Relaxed surfaces of La3SeO4H (R-3m)

Miller indices refer to the conventional cell with roughly a = 4.0 Å, c = 65.8 Å. A slab's termination, or an adsorbate's site, needn't be the most stable one. Unless it was free, the lattice is the bulk crystal's, which may come from another functional.

A (0001) slab (2 H, 6 La, 8 O and 2 Se atoms), relaxed in r2SCAN+rVV10:
18
Lattice="4.0319 0 0 -2.0159 3.4917 0 0 0 37.5612" pbc="T T F"
H 0 0 7.817
O 0 0 8.778
La 0 2.328 10.052
O 2.016 1.164 10.706
O 0 2.328 12.447
La 2.016 1.164 13.098
Se 0 0 15.173
La 0 2.328 17.248
O 2.016 1.164 17.886
O 0 2.328 19.675
La 2.016 1.164 20.313
Se 0 0 22.388
La 0 2.328 24.463
O 2.016 1.164 25.114
O 0 2.328 26.856
La 2.016 1.164 27.509
O 0 0 28.784
H 0 0 29.745

A (0001) slab (4 H, 12 La, 16 O and 4 Se atoms), relaxed in r2SCAN+rVV10 with the first 20 atoms held:
36
Lattice="4.0319 0 0 -2.0159 3.4917 0 0 0 59.8606" pbc="T T F"
O 2.016 1.164 17.886
O 0 2.328 19.676
La 2.016 1.164 20.311
Se 0 0 22.381
La 0 2.328 24.452
O 2.016 1.164 25.1
O 0 2.328 26.844
La 2.016 1.164 27.495
O 0 0 28.766
H 0 0 29.741
H 0 2.328 30.119
O 0 2.328 31.095
La 2.016 1.164 32.365
O 0 0 33.016
O 2.016 1.164 34.76
La 0 0 35.408
Se 0 2.328 37.479
La 2.016 1.164 39.55
O 0 0 40.185
O 2.016 1.164 41.975
H 0 0 7.817
O 0 0 8.778
La 0 2.328 10.052
O 2.016 1.164 10.706
O 0 2.328 12.447
La 2.016 1.164 13.098
Se 0 0 15.173
La 0 2.328 17.248
La 0 0 42.612
Se 0 2.328 44.687
La 2.016 1.164 46.762
O 0 0 47.414
O 2.016 1.164 49.155
La 0 0 49.809
O 0 2.328 51.083
H 0 2.328 52.044
